Relaxed structures from a DFT study of these cases:
- a Si dangling bond (backed by three Si, a model of the Pb1 centre) with Al in place of the Si near the interface of SiO2 on Si(001)
- a Si dangling bond (backed by three Si, a model of the Pb1 centre) near the interface of SiO2 on Si(001)

They can include metastable forms and reference structures, such as a clean host or a free molecule. Learned potentials proposed many of the starting structures, and made any amorphous part.

A periodic cell (AlH5O86Si165), relaxed in HSE06:
257
Lattice="12.1738 0 0 0 12.1738 0 -0.3008 0.1299 29.8115" pbc="T T T"
O 0.988 8.314 0.031
O 5.987 6.043 0.122
Si 9.612 11.357 0.079
O 3.798 1.424 0.24
Si 2.468 8.966 0.424
O 10.668 10.183 0.433
Si 2.256 0.943 0.57
Si 5.27 1.973 0.719
Si 4.487 5.567 0.652
Si 7.478 6.559 0.699
Si 11.743 7.678 0.657
Si 11.919 3.922 0.776
Al 7.356 10.638 0.829
Si 9.581 3.302 0.949
O 10.147 0.395 1.005
Si 2.324 10.998 1.704
Si 3.526 7.354 1.837
Si 6.04 0.135 1.931
Si 7.176 8.506 1.938
Si 10.963 9.469 1.906
Si 1.119 2.447 1.989
Si 12.112 5.88 2.019
Si 4.812 3.77 2.095
Si 8.425 4.953 2.089
Si 9.732 1.405 2.23
Si 0.537 10.423 3.199
Si 4.158 11.574 3.177
Si 2.923 3.151 3.344
Si 1.779 6.651 3.279
Si 5.322 7.988 3.273
Si 9.048 9.113 3.276
Si 7.826 0.678 3.385
Si 6.642 4.281 3.439
Si 10.259 5.572 3.416
Si 11.603 1.814 3.507
Si 3.54 1.227 4.588
Si 1.146 8.557 4.566
Si 4.761 9.808 4.636
Si 8.444 10.962 4.646
Si 10.889 3.706 4.73
Si 2.373 4.929 4.745
Si 5.991 6.173 4.672
Si -0.04 12.117 4.748
Si 7.226 2.462 4.777
Si 9.664 7.381 4.751
Si 1.782 0.62 6.044
Si 5.348 1.83 6.019
Si 11.531 7.988 6.025
Si 2.946 9.163 5.989
Si 6.606 10.374 6.006
Si 10.255 11.561 6.042
Si 9.068 3.079 6.084
Si 0.533 4.325 6.073
Si 4.207 5.529 6.066
Si 7.814 6.756 6.055
Si 9.67 1.234 7.398
Si 1.145 2.466 7.384
Si 4.789 3.67 7.386
Si 8.434 4.918 7.408
Si -0.07 6.155 7.403
Si 3.575 7.361 7.392
Si 7.212 8.57 7.41
Si 10.88 9.769 7.421
Si 2.365 10.972 7.393
Si 5.994 12.196 7.379
Si 7.826 0.645 8.734
Si 11.492 1.864 8.746
Si 2.966 3.08 8.744
Si 10.272 5.53 8.749
Si 6.608 4.283 8.755
Si 1.757 6.739 8.755
Si 5.398 7.948 8.771
Si 9.046 9.153 8.773
Si 0.532 10.404 8.76
Si 4.181 11.579 8.751
Si -0.073 0.063 10.117
Si 3.567 1.25 10.094
Si 7.237 2.468 10.109
Si 10.897 3.7 10.104
Si 2.377 4.905 10.108
Si 5.991 6.1 10.13
Si 9.637 7.311 10.133
Si 1.123 8.56 10.094
Si 4.79 9.773 10.118
Si 8.438 11.005 10.099
Si 5.396 1.855 11.442
Si 2.95 9.146 11.438
Si 1.748 0.669 11.479
Si 9.063 3.11 11.463
Si 0.57 4.281 11.464
Si 4.172 5.502 11.515
Si 7.816 6.683 11.505
Si 11.478 7.932 11.453
Si 6.614 10.405 11.459
Si 10.26 11.635 11.453
Si 6 0.06 12.822
Si 9.68 1.306 12.817
Si 4.806 3.645 12.844
Si -0.033 6.106 12.799
Si 3.532 7.354 12.844
Si 7.188 8.555 12.778
Si 10.832 9.773 12.76
Si 2.333 10.969 12.761
Si 1.188 2.491 12.886
Si 8.443 4.869 12.914
Si 8.989 9.207 14.107
Si 0.501 10.329 14.079
Si 4.141 11.563 14.118
Si 7.829 0.757 14.156
Si 11.497 1.91 14.204
Si 10.356 5.516 14.174
Si 1.736 6.701 14.237
Si 5.373 7.986 14.152
Si 3.05 3.02 14.281
Si 6.576 4.23 14.275
Si 9.72 7.409 15.416
Si 8.371 11.073 15.425
Si -0.1 12.156 15.405
Si 5.974 6.172 15.478
Si 1.055 8.55 15.545
Si 4.774 9.792 15.53
Si 3.589 1.105 15.617
Si 10.922 3.72 15.627
Si 2.502 4.901 15.593
Si 7.145 2.397 15.745
Si 7.943 6.602 16.633
Si 10.284 11.437 16.708
Si 1.775 0.102 16.794
Si 2.837 9.357 16.803
Si 6.44 10.933 16.759
Si 8.886 3.566 16.877
Si 0.682 4.327 16.921
Si 11.253 8.462 16.867
Si 5.532 1.045 16.991
Si 4.306 5.578 17.004
O 8.292 5.076 17.107
O 10.74 9.957 17.233
O 2.328 10.823 17.303
O 0.406 5.771 17.615
H 4.794 4.35 17.698
H 10.043 0.143 17.882
O 7.849 7.638 17.889
O 3.085 8.425 18.14
O 1.262 0.758 18.192
O 1.048 3.336 18.165
O 6.878 10.162 18.153
O 9.22 3.121 18.418
O 11.345 7.843 18.374
Si 4.152 7.303 18.644
Si 11.703 6.35 18.838
Si 7.032 8.684 18.797
O 5.547 8.072 18.95
Si 1.58 2.087 19.032
O 10.365 5.476 18.98
Si 4.597 1.332 19.202
O 3.19 2.18 19.228
Si 9.663 4.16 19.588
O 4.31 12.018 19.818
O 3.726 6.73 20.127
O 5.613 2.12 20.187
O 0.389 6.345 20.183
O 7.835 8.829 20.187
O 0.775 1.985 20.433
O 8.402 4.653 20.439
O 10.754 3.42 20.483
H 2.123 11.009 20.624
O 6.077 5.743 20.81
O 10.58 0.877 21.109
O 7.983 1.454 21.07
H 2.404 7.946 21.079
O 8.724 11.141 21.125
Si 3.455 11.403 21.077
Si 11.526 2.199 21.166
Si 4.705 6.371 21.39
Si 6.541 2.023 21.505
Si 7.268 4.926 21.529
Si 8.12 9.697 21.52
Si 9.108 0.441 21.635
Si 0.531 6.96 21.664
O 1.709 8.056 21.733
O 4.206 10.126 21.722
O 6.722 3.514 22.099
O 11.325 7.668 22.083
O 3.34 0.379 22.214
O 5.042 7.714 22.21
O 4.004 5.251 22.313
O 6.721 9.816 22.305
O 9.185 9.022 22.507
O 5.851 1.087 22.642
O 0.79 5.696 22.637
Si 5.237 9.268 22.605
O 11.757 2.639 22.705
O 7.771 5.815 22.784
O 9.039 0.547 23.247
Si 4.329 1.156 23.219
O 3.904 2.706 23.187
O 9.973 4.572 23.209
Si 10.373 8.24 23.236
Si 3.881 4.256 23.582
Si 11.001 3.503 23.845
Si 8.954 5.638 23.872
O 9.719 7.036 24.106
Si 1.078 5.315 24.17
O 5.011 9.434 24.207
O 2.464 4.527 24.288
O 11.241 9.159 24.253
O 11.267 0.23 24.509
Si 9.824 0.939 24.592
O 4.229 0.471 24.69
O -0.078 4.313 24.714
O 5.048 4.55 24.669
O 10.098 2.521 24.752
O 1.131 6.668 25.032
O 1.679 12.024 24.966
O 4.841 7.078 25.188
O 8.406 5.096 25.282
Si 5.45 8.541 25.488
Si 0.212 12.164 25.633
O 7.07 8.571 25.668
Si 3.069 0.119 25.764
O 8.97 0.451 25.852
Si 4.963 5.627 25.874
Si 11.181 9.38 25.863
O 9.599 9.438 26.176
O -0.225 10.745 26.314
Si 1.126 7.371 26.482
O 2.27 8.514 26.517
O 0.311 1.317 26.596
O 11.876 8.134 26.644
Si 8.093 9.276 26.712
O 3.279 11.013 26.722
O 2.901 1.397 26.751
Si 7.769 5.051 26.758
O 3.695 5.242 26.777
O 6.301 5.718 26.758
O 4.814 9.021 26.901
O 7.517 10.758 27.026
O 7.479 3.533 27.208
Si 8.348 12.133 27.237
Si 3.308 9.496 27.266
Si 1.554 1.932 27.482
O 1.758 3.552 27.631
O 1.399 6.201 27.584
Si 2.491 5.005 27.819
O 8.75 5.851 27.773
O 7.323 1.034 27.852
O 8.17 8.43 28.078
O 9.521 11.868 28.319
Si 7.297 2.53 28.454
Si 8.755 7.108 28.826
O 1.266 1.228 28.912
O 3.011 9.412 28.856
H -0.154 4.282 29.179
O 5.891 2.626 29.265
O 3.167 5.169 29.282
O 8.555 2.843 29.403
O 10.277 7.404 29.355
